Relaxed structures from a DFT study of these cases:
- a 2-atom Au cluster on Al(111)
- a single Au adatom on Al(111)
- a 3-atom Au cluster on Al(111)
- a 4-atom Au cluster on Al(111)
- a 5-atom Au cluster on Al(111)
- a 6-atom Au cluster on Al(111)

They can include metastable forms and reference structures, such as a clean host or a free molecule. Learned potentials proposed many of the starting structures, and made any amorphous part.

A slab (Al64Au6), relaxed in RPBE with the first 32 atoms held:
70
Lattice="11.4993 0 0 5.7497 9.9587 0 0 0 25.8846" pbc="T T F"
Al 1.437 0.83 2.038
Al 4.313 0.83 2.038
Al 7.187 0.83 2.038
Al 10.062 0.83 2.038
Al 2.875 3.319 2.038
Al 5.75 3.319 2.038
Al 8.624 3.319 2.038
Al 11.499 3.319 2.038
Al 4.313 5.809 2.038
Al 7.187 5.809 2.038
Al 10.062 5.809 2.038
Al 12.936 5.809 2.038
Al 5.75 8.298 2.038
Al 8.625 8.298 2.038
Al 11.499 8.298 2.038
Al 14.374 8.298 2.038
Al 2.875 1.66 4.385
Al 5.75 1.66 4.385
Al 8.625 1.66 4.385
Al 11.499 1.66 4.385
Al 4.313 4.15 4.385
Al 7.187 4.15 4.385
Al 10.062 4.15 4.385
Al 12.936 4.15 4.385
Al 5.75 6.639 4.385
Al 8.625 6.639 4.385
Al 11.499 6.639 4.385
Al 14.374 6.639 4.385
Al 7.187 9.129 4.385
Al 10.062 9.129 4.385
Al 12.936 9.129 4.385
Al 15.812 9.129 4.385
Al 12.922 7.477 6.639
Al 5.723 0.014 6.693
Al 8.653 0.011 6.741
Al 11.471 0.021 6.708
Al 4.314 2.456 6.692
Al 7.226 2.496 6.704
Al 12.904 2.504 6.709
Al 8.638 4.942 6.703
Al 11.504 4.949 6.741
Al 5.756 4.975 6.691
Al 14.351 4.974 6.702
Al 7.217 7.484 6.692
Al 10.037 7.485 6.693
Al 15.804 7.492 6.702
Al 8.643 9.948 6.741
Al 10.071 2.485 6.788
Al 2.879 3.248 8.93
Al 5.784 3.265 8.944
Al 7.251 5.806 8.943
Al 5.813 8.331 8.93
Al 1.414 0.843 8.999
Al 7.18 0.826 9.002
Al 4.259 5.84 9.005
Al 10.062 5.817 9.001
Al 12.85 5.93 9.021
Al 11.422 8.343 9.006
Al 14.226 8.314 9.021
Al 4.297 0.799 9.284
Al 10.052 0.83 9.318
Al 8.704 3.273 9.28
Al 11.495 3.328 9.318
Al 8.643 8.327 9.284
Au 4.354 2.766 11.037
Au 7.025 4.243 11
Au 13.324 4.384 10.97
Au 6.967 7.292 11.036
Au 15.802 8.677 10.97
Au 4.443 5.733 11.545

A slab (Al64Au6), relaxed in PBEsol with the first 32 atoms held:
70
Lattice="11.3542 0 0 5.6771 9.833 0 0 0 25.558" pbc="T T F"
Al 1.419 0.819 2.012
Al 4.258 0.819 2.012
Al 7.096 0.819 2.012
Al 9.935 0.819 2.012
Al 2.838 3.277 2.012
Al 5.677 3.277 2.012
Al 8.516 3.277 2.012
Al 11.354 3.277 2.012
Al 4.258 5.735 2.012
Al 7.096 5.735 2.012
Al 9.935 5.735 2.012
Al 12.773 5.735 2.012
Al 5.677 8.194 2.012
Al 8.516 8.194 2.012
Al 11.354 8.194 2.012
Al 14.193 8.194 2.012
Al 2.838 1.639 4.33
Al 5.677 1.639 4.33
Al 8.516 1.639 4.33
Al 11.354 1.639 4.33
Al 4.258 4.097 4.33
Al 7.096 4.097 4.33
Al 9.935 4.097 4.33
Al 12.773 4.097 4.33
Al 5.677 6.556 4.33
Al 8.516 6.556 4.33
Al 11.354 6.556 4.33
Al 14.193 6.556 4.33
Al 7.096 9.014 4.33
Al 9.935 9.014 4.33
Al 12.773 9.014 4.33
Al 15.613 9.014 4.33
Al 5.65 0.015 6.629
Al 11.327 0.035 6.63
Al 4.26 2.417 6.589
Al 7.149 2.452 6.619
Al 12.729 2.464 6.63
Al 5.683 4.913 6.592
Al 8.547 4.874 6.619
Al 14.16 4.915 6.609
Al 7.133 7.394 6.59
Al 9.909 7.391 6.629
Al 12.751 7.388 6.561
Al 15.597 7.404 6.609
Al 8.541 0.017 6.669
Al 9.945 2.453 6.748
Al 11.352 4.886 6.67
Al 8.533 9.823 6.687
Al 2.839 3.194 8.776
Al 5.725 3.216 8.776
Al 7.173 5.725 8.776
Al 5.75 8.236 8.776
Al 1.389 0.836 8.928
Al 7.093 0.819 8.928
Al 9.933 5.739 8.929
Al 4.193 5.773 8.864
Al 12.67 5.87 8.9
Al 11.266 8.245 8.921
Al 14.025 8.217 8.899
Al 4.241 0.795 9.215
Al 8.601 3.229 9.217
Al 8.528 8.221 9.216
Al 9.924 0.797 9.267
Al 11.369 3.298 9.268
Au 4.322 2.822 10.831
Au 6.862 4.232 10.798
Au 13.264 4.371 10.773
Au 6.813 7.137 10.831
Au 15.619 8.453 10.773
Au 4.397 5.655 11.354
